Relaxed structures from a DFT study of an adlayer of atomic Cl on Si/Ti-terminated Ti5Si3(0001)

They can include metastable forms and reference structures, such as a clean host or a free molecule. Learned potentials proposed many of the starting structures, and made any amorphous part.

A slab (Cl8Si36Ti54, net moment 1.2 μB), relaxed in rev-vdW-DF2 with the first 48 atoms held:
98
Lattice="12.894 0 0 -6.447 11.1665 0 0 0 25" pbc="T T F"
Si 6.447 0.807 6
Si 2.525 1.458 6
Si 10.369 1.458 6
Ti 0 1.858 6
Ti 4.838 2.793 6
Ti 8.056 2.793 6
Si 0 4.529 6
Si 3.922 5.18 6
Si 8.972 5.18 6
Ti 6.447 5.58 6
Ti -1.609 6.515 6
Ti 1.609 6.515 6
Si 6.447 8.251 6
Si -2.525 8.902 6
Si 2.525 8.902 6
Ti 0 9.303 6
Ti -4.838 10.237 6
Ti 4.838 10.237 6
Ti 4.298 0 7.276
Ti 8.596 0 7.276
Ti -2.149 3.722 7.276
Ti 2.149 3.722 7.276
Ti -4.298 7.444 7.276
Ti 4.298 7.444 7.276
Ti 1.609 0.929 8.552
Ti 11.285 0.929 8.552
Ti 6.447 1.864 8.552
Si 3.922 2.264 8.552
Si 8.972 2.264 8.552
Si 0 2.915 8.552
Ti 4.838 4.651 8.552
Ti 8.056 4.651 8.552
Ti 0 5.586 8.552
Si -2.525 5.987 8.552
Si 2.525 5.987 8.552
Si 6.447 6.637 8.552
Ti -1.609 8.373 8.552
Ti 1.609 8.373 8.552
Ti 6.447 9.308 8.552
Si -3.922 9.709 8.552
Si 3.922 9.709 8.552
Si 0 10.36 8.552
Ti 4.298 0 9.829
Ti 8.596 0 9.829
Ti -2.149 3.722 9.829
Ti 2.149 3.722 9.829
Ti -4.298 7.444 9.829
Ti 4.298 7.444 9.829
Ti -0.01 1.822 11.036
Ti 6.448 5.538 11.018
Ti 1.558 6.517 11.008
Ti -0.02 9.24 11.032
Ti -4.893 10.272 11.023
Ti 4.866 10.268 11.045
Si 2.551 1.476 11.097
Si 10.322 1.476 11.132
Ti 4.873 2.805 11.113
Ti 8.024 2.804 11.06
Si -0.004 4.469 11.128
Si 9.001 5.199 11.099
Ti -1.591 6.523 11.068
Si 2.533 8.903 11.137
Si 6.449 0.742 11.225
Si 3.885 5.208 11.215
Si 6.436 8.218 11.185
Si -2.579 8.924 11.216
Ti 4.263 0.028 12.512
Ti 2.179 3.688 12.505
Ti 10.712 3.726 12.506
Ti 8.556 7.427 12.492
Ti 4.274 7.502 12.478
Ti 2.179 11.094 12.507
Si 2.512 5.997 13.422
Ti 11.323 0.93 13.517
Ti 1.601 0.951 13.523
Si 9.004 2.193 13.529
Si -0.004 3.007 13.495
Ti 8.024 4.624 13.474
Ti -0.021 5.616 13.478
Si 6.402 6.617 13.456
Si -3.979 9.724 13.482
Si -0.021 10.275 13.478
Si -2.602 5.965 13.552
Si 3.985 9.736 13.593
Si 3.942 2.263 13.656
Ti -1.721 8.396 13.946
Ti 1.667 8.385 13.916
Ti 6.462 1.725 13.994
Ti 4.76 4.699 13.971
Ti 6.452 9.233 14
Cl 0.027 0.299 15.257
Cl 6.72 3.861 15.289
Cl -0.012 7.139 15.281
Cl 6.439 0.805 16.049
Cl 3.951 5.217 16.014
Cl 2.494 8.909 15.962
Cl -2.478 8.972 15.996
Cl 6.449 8.346 16.055

A slab (Cl8Si36Ti54, net moment 1.2 μB), relaxed in rev-vdW-DF2 with the first 48 atoms held:
98
Lattice="12.894 0 0 -6.447 11.1665 0 0 0 25" pbc="T T F"
Si 6.447 0.807 6
Si 2.525 1.458 6
Si 10.369 1.458 6
Ti 0 1.858 6
Ti 4.838 2.793 6
Ti 8.056 2.793 6
Si 0 4.529 6
Si 3.922 5.18 6
Si 8.972 5.18 6
Ti 6.447 5.58 6
Ti -1.609 6.515 6
Ti 1.609 6.515 6
Si 6.447 8.251 6
Si -2.525 8.902 6
Si 2.525 8.902 6
Ti 0 9.303 6
Ti -4.838 10.237 6
Ti 4.838 10.237 6
Ti 4.298 0 7.276
Ti 8.596 0 7.276
Ti -2.149 3.722 7.276
Ti 2.149 3.722 7.276
Ti -4.298 7.444 7.276
Ti 4.298 7.444 7.276
Ti 1.609 0.929 8.552
Ti 11.285 0.929 8.552
Ti 6.447 1.864 8.552
Si 3.922 2.264 8.552
Si 8.972 2.264 8.552
Si 0 2.915 8.552
Ti 4.838 4.651 8.552
Ti 8.056 4.651 8.552
Ti 0 5.586 8.552
Si -2.525 5.987 8.552
Si 2.525 5.987 8.552
Si 6.447 6.637 8.552
Ti -1.609 8.373 8.552
Ti 1.609 8.373 8.552
Ti 6.447 9.308 8.552
Si -3.922 9.709 8.552
Si 3.922 9.709 8.552
Si 0 10.36 8.552
Ti 4.298 0 9.829
Ti 8.596 0 9.829
Ti -2.149 3.722 9.829
Ti 2.149 3.722 9.829
Ti -4.298 7.444 9.829
Ti 4.298 7.444 9.829
Ti 4.875 2.806 11.046
Ti 6.455 5.535 11.011
Ti 1.569 6.522 10.99
Ti -0.008 9.246 11.017
Ti -4.893 10.258 11.043
Si 2.545 1.469 11.15
Si 10.312 1.48 11.126
Ti -0.021 1.82 11.067
Ti 8.023 2.813 11.058
Si 0.004 4.478 11.136
Si 9.009 5.204 11.098
Ti -1.571 6.531 11.085
Si 2.541 8.907 11.097
Ti 4.845 10.252 11.079
Si 6.438 0.756 11.212
Si 3.888 5.195 11.206
Si 6.439 8.207 11.206
Si -2.568 8.927 11.194
Ti 4.245 0.017 12.503
Ti -2.156 3.738 12.513
Ti 2.174 3.668 12.494
Ti -4.293 7.451 12.502
Ti 4.264 7.464 12.478
Ti 2.136 11.109 12.508
Si 2.526 5.954 13.405
Si 6.429 6.624 13.427
Ti 11.276 0.917 13.5
Si 9.013 2.212 13.511
Si 4.014 2.3 13.549
Si 0.004 2.967 13.54
Ti 8.061 4.647 13.482
Ti -0.001 5.599 13.532
Ti 1.561 8.323 13.496
Si -4.012 9.75 13.529
Si -0.047 10.298 13.481
Si -2.554 5.986 13.603
Si 3.863 9.666 13.591
Ti 4.799 4.696 13.943
Ti 1.677 0.993 13.986
Ti 6.476 1.755 13.96
Ti -1.715 8.411 14.004
Ti 6.413 9.216 13.973
Cl 12.606 0.163 15.301
Cl 6.743 3.872 15.281
Cl 0.24 7.297 15.26
Cl 6.371 0.82 16.01
Cl 2.538 1.353 16.034
Cl 3.933 5.153 15.982
Cl 6.535 8.27 16.017
Cl -2.421 8.902 16.068

A slab (Cl10Si36Ti54, net moment 1.2 μB), relaxed in rev-vdW-DF2 with the first 48 atoms held:
100
Lattice="12.894 0 0 -6.447 11.1665 0 0 0 25" pbc="T T F"
Si 6.447 0.807 6
Si 2.525 1.458 6
Si 10.369 1.458 6
Ti 0 1.858 6
Ti 4.838 2.793 6
Ti 8.056 2.793 6
Si 0 4.529 6
Si 3.922 5.18 6
Si 8.972 5.18 6
Ti 6.447 5.58 6
Ti -1.609 6.515 6
Ti 1.609 6.515 6
Si 6.447 8.251 6
Si -2.525 8.902 6
Si 2.525 8.902 6
Ti 0 9.303 6
Ti -4.838 10.237 6
Ti 4.838 10.237 6
Ti 4.298 0 7.276
Ti 8.596 0 7.276
Ti -2.149 3.722 7.276
Ti 2.149 3.722 7.276
Ti -4.298 7.444 7.276
Ti 4.298 7.444 7.276
Ti 1.609 0.929 8.552
Ti 11.285 0.929 8.552
Ti 6.447 1.864 8.552
Si 3.922 2.264 8.552
Si 8.972 2.264 8.552
Si 0 2.915 8.552
Ti 4.838 4.651 8.552
Ti 8.056 4.651 8.552
Ti 0 5.586 8.552
Si -2.525 5.987 8.552
Si 2.525 5.987 8.552
Si 6.447 6.637 8.552
Ti -1.609 8.373 8.552
Ti 1.609 8.373 8.552
Ti 6.447 9.308 8.552
Si -3.922 9.709 8.552
Si 3.922 9.709 8.552
Si 0 10.36 8.552
Ti 4.298 0 9.829
Ti 8.596 0 9.829
Ti -2.149 3.722 9.829
Ti 2.149 3.722 9.829
Ti -4.298 7.444 9.829
Ti 4.298 7.444 9.829
Ti -0.028 1.803 11.017
Ti 7.997 2.813 10.995
Ti 6.435 5.52 10.994
Ti 1.556 6.527 11.003
Ti -0.017 9.251 11.003
Ti -4.899 10.241 11.017
Si 2.519 1.455 11.099
Ti 4.866 2.809 11.061
Si 8.984 5.187 11.055
Ti -1.586 6.529 11.134
Si 2.534 8.907 11.07
Ti 4.84 10.239 11.11
Si 6.433 0.756 11.214
Si 10.309 1.479 11.229
Si 0 4.463 11.239
Si 3.871 5.193 11.214
Si 6.436 8.189 11.23
Si -2.582 8.934 11.238
Ti 4.225 0.093 12.489
Ti 2.194 3.612 12.49
Ti 10.685 3.787 12.498
Ti 8.622 7.36 12.497
Ti 4.224 7.468 12.489
Ti 2.132 11.09 12.49
Si 8.937 2.238 13.407
Si -0.034 2.877 13.426
Si 2.478 5.934 13.42
Si 6.407 6.62 13.407
Si -3.973 9.698 13.426
Si -0.069 10.344 13.42
Ti 8.034 4.639 13.464
Ti 1.558 8.344 13.47
Si 3.867 9.677 13.633
Si 4.001 2.309 13.664
Si -2.527 5.986 13.709
Ti 1.658 0.957 13.867
Ti 11.173 0.97 13.915
Ti 6.426 9.19 13.916
Ti 6.466 1.771 13.986
Ti 4.769 4.713 13.984
Ti -0.001 5.465 13.996
Ti -1.713 8.432 13.995
Cl 6.747 3.894 15.29
Cl 0.268 7.598 15.292
Cl 6.433 11.158 15.313
Cl 2.596 1.5 15.894
Cl 10.314 1.608 15.927
Cl 6.548 8.129 15.929
Cl 6.438 0.818 16.016
Cl 0.065 4.521 16.029
Cl 3.929 5.168 16.013
Cl -2.497 8.964 16.027

A slab (Cl10Si36Ti54, net moment 1.2 μB), relaxed in rev-vdW-DF2 with the first 48 atoms held:
100
Lattice="12.894 0 0 -6.447 11.1665 0 0 0 25" pbc="T T F"
Si 6.447 0.807 6
Si 2.525 1.458 6
Si 10.369 1.458 6
Ti 0 1.858 6
Ti 4.838 2.793 6
Ti 8.056 2.793 6
Si 0 4.529 6
Si 3.922 5.18 6
Si 8.972 5.18 6
Ti 6.447 5.58 6
Ti -1.609 6.515 6
Ti 1.609 6.515 6
Si 6.447 8.251 6
Si -2.525 8.902 6
Si 2.525 8.902 6
Ti 0 9.303 6
Ti -4.838 10.237 6
Ti 4.838 10.237 6
Ti 4.298 0 7.276
Ti 8.596 0 7.276
Ti -2.149 3.722 7.276
Ti 2.149 3.722 7.276
Ti -4.298 7.444 7.276
Ti 4.298 7.444 7.276
Ti 1.609 0.929 8.552
Ti 11.285 0.929 8.552
Ti 6.447 1.864 8.552
Si 3.922 2.264 8.552
Si 8.972 2.264 8.552
Si 0 2.915 8.552
Ti 4.838 4.651 8.552
Ti 8.056 4.651 8.552
Ti 0 5.586 8.552
Si -2.525 5.987 8.552
Si 2.525 5.987 8.552
Si 6.447 6.637 8.552
Ti -1.609 8.373 8.552
Ti 1.609 8.373 8.552
Ti 6.447 9.308 8.552
Si -3.922 9.709 8.552
Si 3.922 9.709 8.552
Si 0 10.36 8.552
Ti 4.298 0 9.829
Ti 8.596 0 9.829
Ti -2.149 3.722 9.829
Ti 2.149 3.722 9.829
Ti -4.298 7.444 9.829
Ti 4.298 7.444 9.829
Ti 0.006 1.812 11.024
Ti 4.899 2.81 11.033
Ti 8.024 2.81 11.008
Ti 6.46 5.523 10.995
Ti -0.014 9.249 11.014
Ti 4.867 10.241 11.035
Si 3.904 5.187 11.132
Si 9.01 5.192 11.098
Ti -1.587 6.527 11.073
Ti 1.564 6.525 11.054
Si -2.57 8.922 11.113
Ti -4.868 10.249 11.094
Si 6.457 0.755 11.205
Si 2.566 1.485 11.2
Si 10.341 1.464 11.18
Si 0.002 4.472 11.221
Si 6.433 8.192 11.229
Si 2.55 8.909 11.164
Ti 4.299 -0.001 12.499
Ti 10.724 3.7 12.487
Ti 2.203 3.767 12.501
Ti 4.213 7.388 12.49
Ti 8.609 7.418 12.497
Ti 2.177 11.125 12.477
Si 0.022 2.88 13.436
Si 6.417 6.606 13.409
Si 0.012 10.332 13.443
Si 8.957 2.233 13.47
Si 4.007 2.303 13.514
Ti 8.033 4.614 13.469
Ti -1.624 8.357 13.505
Si 3.968 9.693 13.479
Si -2.584 5.925 13.564
Si 2.409 6.026 13.595
Si -3.885 9.679 13.564
Ti 11.234 0.949 13.864
Ti 1.726 0.982 13.913
Ti 6.455 9.181 13.917
Ti 6.47 1.769 13.963
Ti 4.77 4.698 13.98
Ti -0.044 5.471 14.014
Ti 1.657 8.422 14.008
Cl 6.728 3.879 15.291
Cl -0.322 7.607 15.318
Cl -6.426 11.154 15.305
Cl 10.294 1.496 15.882
Cl 2.573 1.573 15.938
Cl 6.383 8.125 15.934
Cl 6.406 0.81 15.997
Cl 0.07 4.544 16.048
Cl 3.917 5.123 16.012
Cl 2.504 8.845 16.038

A slab (Cl10Si36Ti54, net moment 1.2 μB), relaxed in rev-vdW-DF2 with the first 48 atoms held:
100
Lattice="12.894 0 0 -6.447 11.1665 0 0 0 25" pbc="T T F"
Si 6.447 0.807 6
Si 2.525 1.458 6
Si 10.369 1.458 6
Ti 0 1.858 6
Ti 4.838 2.793 6
Ti 8.056 2.793 6
Si 0 4.529 6
Si 3.922 5.18 6
Si 8.972 5.18 6
Ti 6.447 5.58 6
Ti -1.609 6.515 6
Ti 1.609 6.515 6
Si 6.447 8.251 6
Si -2.525 8.902 6
Si 2.525 8.902 6
Ti 0 9.303 6
Ti -4.838 10.237 6
Ti 4.838 10.237 6
Ti 4.298 0 7.276
Ti 8.596 0 7.276
Ti -2.149 3.722 7.276
Ti 2.149 3.722 7.276
Ti -4.298 7.444 7.276
Ti 4.298 7.444 7.276
Ti 1.609 0.929 8.552
Ti 11.285 0.929 8.552
Ti 6.447 1.864 8.552
Si 3.922 2.264 8.552
Si 8.972 2.264 8.552
Si 0 2.915 8.552
Ti 4.838 4.651 8.552
Ti 8.056 4.651 8.552
Ti 0 5.586 8.552
Si -2.525 5.987 8.552
Si 2.525 5.987 8.552
Si 6.447 6.637 8.552
Ti -1.609 8.373 8.552
Ti 1.609 8.373 8.552
Ti 6.447 9.308 8.552
Si -3.922 9.709 8.552
Si 3.922 9.709 8.552
Si 0 10.36 8.552
Ti 4.298 0 9.829
Ti 8.596 0 9.829
Ti -2.149 3.722 9.829
Ti 2.149 3.722 9.829
Ti -4.298 7.444 9.829
Ti 4.298 7.444 9.829
Ti -0.032 1.801 11.008
Ti 7.994 2.81 10.993
Si 8.979 5.185 11.046
Ti 6.431 5.519 10.993
Ti 1.555 6.525 10.999
Ti -0.018 9.251 10.998
Ti -4.904 10.238 11.008
Si 2.507 1.447 11.072
Ti 4.868 2.81 11.062
Ti -1.588 6.527 11.134
Si 2.531 8.905 11.061
Ti 4.842 10.24 11.116
Si 6.431 0.755 11.227
Si 10.307 1.479 11.233
Si 0 4.46 11.249
Si 3.869 5.192 11.227
Si 6.434 8.187 11.234
Si -2.585 8.936 11.249
Ti 4.214 0.123 12.49
Ti 2.213 3.586 12.49
Ti 10.67 3.795 12.496
Ti 8.621 7.343 12.496
Ti 4.217 7.482 12.491
Ti 2.141 11.078 12.491
Si 8.935 2.231 13.403
Si -0.044 2.893 13.4
Si 2.476 5.927 13.405
Si 6.4 6.622 13.402
Si -3.963 9.682 13.401
Si -0.075 10.346 13.405
Ti 8.021 4.631 13.455
Ti 1.553 8.341 13.46
Ti 1.623 0.938 13.704
Si -2.527 5.986 13.72
Si 3.88 9.684 13.659
Ti 11.181 0.967 13.925
Si 3.94 2.275 13.851
Ti 6.429 9.198 13.926
Ti 6.469 1.759 13.989
Ti 4.76 4.721 13.987
Ti 0.001 5.463 13.991
Ti -1.714 8.434 13.991
Cl 0.068 0.038 15.299
Cl 6.743 3.892 15.288
Cl 0.268 7.597 15.287
Cl 2.745 1.585 15.756
Cl 10.344 1.589 15.944
Cl 6.549 8.163 15.946
Cl 6.47 0.815 16.025
Cl 0.086 4.517 16.027
Cl 3.942 5.195 16.023
Cl -2.489 8.984 16.025

A slab (Cl12Si36Ti54, net moment 1.2 μB), relaxed in rev-vdW-DF2 with the first 48 atoms held:
102
Lattice="12.894 0 0 -6.447 11.1665 0 0 0 25" pbc="T T F"
Si 6.447 0.807 6
Si 2.525 1.458 6
Si 10.369 1.458 6
Ti 0 1.858 6
Ti 4.838 2.793 6
Ti 8.056 2.793 6
Si 0 4.529 6
Si 3.922 5.18 6
Si 8.972 5.18 6
Ti 6.447 5.58 6
Ti -1.609 6.515 6
Ti 1.609 6.515 6
Si 6.447 8.251 6
Si -2.525 8.902 6
Si 2.525 8.902 6
Ti 0 9.303 6
Ti -4.838 10.237 6
Ti 4.838 10.237 6
Ti 4.298 0 7.276
Ti 8.596 0 7.276
Ti -2.149 3.722 7.276
Ti 2.149 3.722 7.276
Ti -4.298 7.444 7.276
Ti 4.298 7.444 7.276
Ti 1.609 0.929 8.552
Ti 11.285 0.929 8.552
Ti 6.447 1.864 8.552
Si 3.922 2.264 8.552
Si 8.972 2.264 8.552
Si 0 2.915 8.552
Ti 4.838 4.651 8.552
Ti 8.056 4.651 8.552
Ti 0 5.586 8.552
Si -2.525 5.987 8.552
Si 2.525 5.987 8.552
Si 6.447 6.637 8.552
Ti -1.609 8.373 8.552
Ti 1.609 8.373 8.552
Ti 6.447 9.308 8.552
Si -3.922 9.709 8.552
Si 3.922 9.709 8.552
Si 0 10.36 8.552
Ti 4.298 0 9.829
Ti 8.596 0 9.829
Ti -2.149 3.722 9.829
Ti 2.149 3.722 9.829
Ti -4.298 7.444 9.829
Ti 4.298 7.444 9.829
Ti 4.873 2.837 11.001
Ti 8.021 2.837 11.001
Ti -1.574 6.559 11.001
Ti 1.574 6.56 11.001
Ti -4.873 10.282 11.001
Ti 4.873 10.282 11.001
Si 6.447 0.816 11.08
Ti 0 1.828 11.06
Si 0 4.538 11.08
Ti 6.447 5.55 11.06
Si 6.447 8.26 11.08
Ti 0 9.272 11.06
Si 2.574 1.491 11.235
Si 10.32 1.491 11.235
Si 3.873 5.213 11.236
Si 9.021 5.213 11.236
Si -2.574 8.935 11.235
Si 2.574 8.935 11.236
Ti 4.408 0.009 12.482
Ti 8.487 0.009 12.482
Ti -2.039 3.732 12.482
Ti 2.039 3.731 12.482
Ti 4.408 7.454 12.482
Ti 8.486 7.454 12.482
Si 3.919 2.308 13.392
Si 8.976 2.307 13.392
Si -2.528 6.03 13.392
Si 2.529 6.029 13.392
Si -3.918 9.751 13.392
Si 3.919 9.752 13.392
Ti 6.447 1.848 13.674
Ti 0 5.57 13.674
Ti 6.447 9.292 13.674
Si 0 2.922 13.802
Si 6.447 6.644 13.802
Si 0 10.366 13.802
Ti 1.73 0.975 13.955
Ti 11.166 0.974 13.954
Ti 4.719 4.696 13.955
Ti 8.177 4.697 13.955
Ti -1.728 8.418 13.954
Ti 1.73 8.419 13.955
Cl 6.448 3.604 15.305
Cl 0.001 7.327 15.305
Cl 6.448 11.049 15.305
Cl 6.448 0.498 15.716
Cl 0.001 4.221 15.717
Cl 6.448 7.943 15.717
Cl 2.626 1.41 15.981
Cl 10.27 1.412 15.98
Cl 3.823 5.134 15.981
Cl 9.073 5.133 15.981
Cl -2.624 8.857 15.98
Cl 2.625 8.855 15.981

A slab (Cl12Si36Ti54, net moment 1.2 μB), relaxed in rev-vdW-DF2 with the first 48 atoms held:
102
Lattice="12.894 0 0 -6.447 11.1665 0 0 0 25" pbc="T T F"
Si 6.447 0.807 6
Si 2.525 1.458 6
Si 10.369 1.458 6
Ti 0 1.858 6
Ti 4.838 2.793 6
Ti 8.056 2.793 6
Si 0 4.529 6
Si 3.922 5.18 6
Si 8.972 5.18 6
Ti 6.447 5.58 6
Ti -1.609 6.515 6
Ti 1.609 6.515 6
Si 6.447 8.251 6
Si -2.525 8.902 6
Si 2.525 8.902 6
Ti 0 9.303 6
Ti -4.838 10.237 6
Ti 4.838 10.237 6
Ti 4.298 0 7.276
Ti 8.596 0 7.276
Ti -2.149 3.722 7.276
Ti 2.149 3.722 7.276
Ti -4.298 7.444 7.276
Ti 4.298 7.444 7.276
Ti 1.609 0.929 8.552
Ti 11.285 0.929 8.552
Ti 6.447 1.864 8.552
Si 3.922 2.264 8.552
Si 8.972 2.264 8.552
Si 0 2.915 8.552
Ti 4.838 4.651 8.552
Ti 8.056 4.651 8.552
Ti 0 5.586 8.552
Si -2.525 5.987 8.552
Si 2.525 5.987 8.552
Si 6.447 6.637 8.552
Ti -1.609 8.373 8.552
Ti 1.609 8.373 8.552
Ti 6.447 9.308 8.552
Si -3.922 9.709 8.552
Si 3.922 9.709 8.552
Si 0 10.36 8.552
Ti 4.298 0 9.829
Ti 8.596 0 9.829
Ti -2.149 3.722 9.829
Ti 2.149 3.722 9.829
Ti -4.298 7.444 9.829
Ti 4.298 7.444 9.829
Ti 4.873 2.837 11.001
Ti 8.021 2.837 11.002
Ti -1.575 6.56 11.001
Ti 1.574 6.56 11.001
Ti -4.873 10.282 11.001
Ti 4.873 10.281 11.001
Si 6.447 0.815 11.08
Ti 0 1.829 11.061
Si 0 4.538 11.08
Ti 6.447 5.549 11.061
Si 6.447 8.259 11.08
Ti 0 9.272 11.06
Si 2.573 1.491 11.236
Si 10.321 1.491 11.236
Si 3.873 5.213 11.236
Si 9.021 5.213 11.236
Si -2.574 8.935 11.235
Si 2.574 8.935 11.236
Ti 4.408 0.01 12.482
Ti 8.487 0.01 12.482
Ti -2.037 3.731 12.483
Ti 2.038 3.731 12.483
Ti 4.408 7.453 12.482
Ti 8.487 7.453 12.482
Si 3.918 2.308 13.392
Si 8.976 2.307 13.393
Si -2.528 6.029 13.392
Si 2.529 6.029 13.392
Si -3.918 9.752 13.392
Si 3.919 9.752 13.391
Ti 6.447 1.849 13.673
Ti 0 5.571 13.675
Ti 6.447 9.292 13.674
Si 0 2.922 13.804
Si 6.447 6.644 13.8
Si 0 10.366 13.801
Ti 1.729 0.974 13.956
Ti 11.167 0.974 13.955
Ti 4.719 4.696 13.955
Ti 8.177 4.697 13.956
Ti -1.728 8.419 13.954
Ti 1.73 8.419 13.955
Cl 6.448 3.605 15.305
Cl 0.001 7.328 15.305
Cl 6.448 11.048 15.305
Cl 6.449 0.499 15.716
Cl 0.002 4.222 15.719
Cl 6.448 7.944 15.718
Cl 2.624 1.411 15.982
Cl 10.272 1.412 15.981
Cl 3.817 5.124 15.98
Cl 9.078 5.124 15.981
Cl -2.623 8.861 15.98
Cl 2.625 8.86 15.981

A slab (Cl12Si36Ti54, net moment 1.2 μB), relaxed in rev-vdW-DF2 with the first 48 atoms held:
102
Lattice="12.894 0 0 -6.447 11.1665 0 0 0 25" pbc="T T F"
Si 6.447 0.807 6
Si 2.525 1.458 6
Si 10.369 1.458 6
Ti 0 1.858 6
Ti 4.838 2.793 6
Ti 8.056 2.793 6
Si 0 4.529 6
Si 3.922 5.18 6
Si 8.972 5.18 6
Ti 6.447 5.58 6
Ti -1.609 6.515 6
Ti 1.609 6.515 6
Si 6.447 8.251 6
Si -2.525 8.902 6
Si 2.525 8.902 6
Ti 0 9.303 6
Ti -4.838 10.237 6
Ti 4.838 10.237 6
Ti 4.298 0 7.276
Ti 8.596 0 7.276
Ti -2.149 3.722 7.276
Ti 2.149 3.722 7.276
Ti -4.298 7.444 7.276
Ti 4.298 7.444 7.276
Ti 1.609 0.929 8.552
Ti 11.285 0.929 8.552
Ti 6.447 1.864 8.552
Si 3.922 2.264 8.552
Si 8.972 2.264 8.552
Si 0 2.915 8.552
Ti 4.838 4.651 8.552
Ti 8.056 4.651 8.552
Ti 0 5.586 8.552
Si -2.525 5.987 8.552
Si 2.525 5.987 8.552
Si 6.447 6.637 8.552
Ti -1.609 8.373 8.552
Ti 1.609 8.373 8.552
Ti 6.447 9.308 8.552
Si -3.922 9.709 8.552
Si 3.922 9.709 8.552
Si 0 10.36 8.552
Ti 4.298 0 9.829
Ti 8.596 0 9.829
Ti -2.149 3.722 9.829
Ti 2.149 3.722 9.829
Ti -4.298 7.444 9.829
Ti 4.298 7.444 9.829
Ti 4.873 2.838 11
Ti 8.021 2.838 11.001
Ti -1.574 6.559 11.001
Ti 1.574 6.559 11.001
Ti -4.873 10.282 11.001
Ti 4.872 10.281 11.001
Si 6.447 0.816 11.08
Ti 0 1.828 11.06
Si 0 4.538 11.081
Ti 6.447 5.55 11.06
Si 6.447 8.26 11.08
Ti 0 9.272 11.06
Si 2.574 1.491 11.236
Si 10.32 1.49 11.236
Si 3.874 5.213 11.236
Si 9.021 5.213 11.236
Si -2.573 8.935 11.236
Si 2.574 8.935 11.236
Ti 4.409 0.009 12.482
Ti 8.485 0.009 12.482
Ti -2.04 3.731 12.482
Ti 2.04 3.732 12.482
Ti 4.408 7.454 12.482
Ti 8.486 7.454 12.483
Si 3.919 2.308 13.392
Si 8.975 2.307 13.393
Si -2.529 6.029 13.392
Si 2.529 6.03 13.392
Si -3.918 9.752 13.392
Si 3.918 9.752 13.392
Ti 6.447 1.849 13.675
Ti 0 5.569 13.674
Ti 6.447 9.294 13.674
Si 0 2.921 13.8
Si 6.447 6.645 13.802
Si 0 10.366 13.803
Ti 1.731 0.974 13.955
Ti 11.165 0.974 13.955
Ti 4.718 4.697 13.955
Ti 8.177 4.697 13.957
Ti -1.728 8.419 13.955
Ti 1.729 8.419 13.956
Cl 6.446 3.606 15.305
Cl 0.001 7.325 15.305
Cl 6.448 11.05 15.305
Cl 6.448 0.501 15.719
Cl 0.003 4.219 15.716
Cl 6.448 7.945 15.718
Cl 2.628 1.408 15.981
Cl 10.265 1.406 15.98
Cl 3.82 5.132 15.98
Cl 9.072 5.13 15.983
Cl -2.625 8.854 15.981
Cl 2.624 8.855 15.981

A slab (Cl12Si36Ti54, net moment 1.2 μB), relaxed in rev-vdW-DF2 with the first 48 atoms held:
102
Lattice="12.894 0 0 -6.447 11.1665 0 0 0 25" pbc="T T F"
Si 6.447 0.807 6
Si 2.525 1.458 6
Si 10.369 1.458 6
Ti 0 1.858 6
Ti 4.838 2.793 6
Ti 8.056 2.793 6
Si 0 4.529 6
Si 3.922 5.18 6
Si 8.972 5.18 6
Ti 6.447 5.58 6
Ti -1.609 6.515 6
Ti 1.609 6.515 6
Si 6.447 8.251 6
Si -2.525 8.902 6
Si 2.525 8.902 6
Ti 0 9.303 6
Ti -4.838 10.237 6
Ti 4.838 10.237 6
Ti 4.298 0 7.276
Ti 8.596 0 7.276
Ti -2.149 3.722 7.276
Ti 2.149 3.722 7.276
Ti -4.298 7.444 7.276
Ti 4.298 7.444 7.276
Ti 1.609 0.929 8.552
Ti 11.285 0.929 8.552
Ti 6.447 1.864 8.552
Si 3.922 2.264 8.552
Si 8.972 2.264 8.552
Si 0 2.915 8.552
Ti 4.838 4.651 8.552
Ti 8.056 4.651 8.552
Ti 0 5.586 8.552
Si -2.525 5.987 8.552
Si 2.525 5.987 8.552
Si 6.447 6.637 8.552
Ti -1.609 8.373 8.552
Ti 1.609 8.373 8.552
Ti 6.447 9.308 8.552
Si -3.922 9.709 8.552
Si 3.922 9.709 8.552
Si 0 10.36 8.552
Ti 4.298 0 9.829
Ti 8.596 0 9.829
Ti -2.149 3.722 9.829
Ti 2.149 3.722 9.829
Ti -4.298 7.444 9.829
Ti 4.298 7.444 9.829
Ti 0 1.82 11.046
Ti 4.873 2.821 11.015
Ti 8.021 2.821 11.015
Ti 6.447 5.545 11.032
Ti -1.572 6.549 11.01
Ti 1.571 6.549 11.011
Ti 0.001 9.262 11.035
Ti -4.874 10.267 11.027
Ti 4.875 10.267 11.026
Si 0 4.521 11.113
Si 6.447 0.779 11.165
Si 2.564 1.482 11.211
Si 10.33 1.482 11.21
Si 3.878 5.207 11.215
Si 9.016 5.207 11.216
Si 6.447 8.222 11.161
Si -2.562 8.927 11.187
Si 2.562 8.927 11.189
Ti -2.09 3.719 12.484
Ti 2.09 3.719 12.485
Ti 4.324 7.47 12.481
Ti 8.571 7.471 12.48
Ti -2.121 11.158 12.486
Ti 2.121 11.16 12.486
Si 3.953 2.298 13.433
Si 8.941 2.298 13.435
Si -2.516 6.014 13.422
Si 2.516 6.014 13.423
Si 6.448 6.597 13.498
Si -3.955 9.742 13.475
Si 3.955 9.741 13.473
Si 0 10.296 13.531
Si 0 2.935 13.731
Ti 0 5.547 13.69
Ti 6.447 1.776 13.888
Ti 4.74 4.706 13.916
Ti 8.155 4.707 13.92
Ti -1.692 8.415 13.941
Ti 1.694 8.416 13.944
Ti 6.447 9.223 13.918
Ti 1.733 0.981 13.955
Ti 11.162 0.98 13.951
Cl 0 0.008 15.342
Cl 6.447 3.722 15.316
Cl 0 7.307 15.313
Cl -0.001 4.181 15.701
Cl 6.446 0.705 15.9
Cl 3.81 5.204 15.927
Cl 9.083 5.203 15.931
Cl 6.447 8.156 15.927
Cl 2.653 1.458 15.963
Cl 10.24 1.46 15.96
Cl -2.569 8.928 15.959
Cl 2.568 8.929 15.962
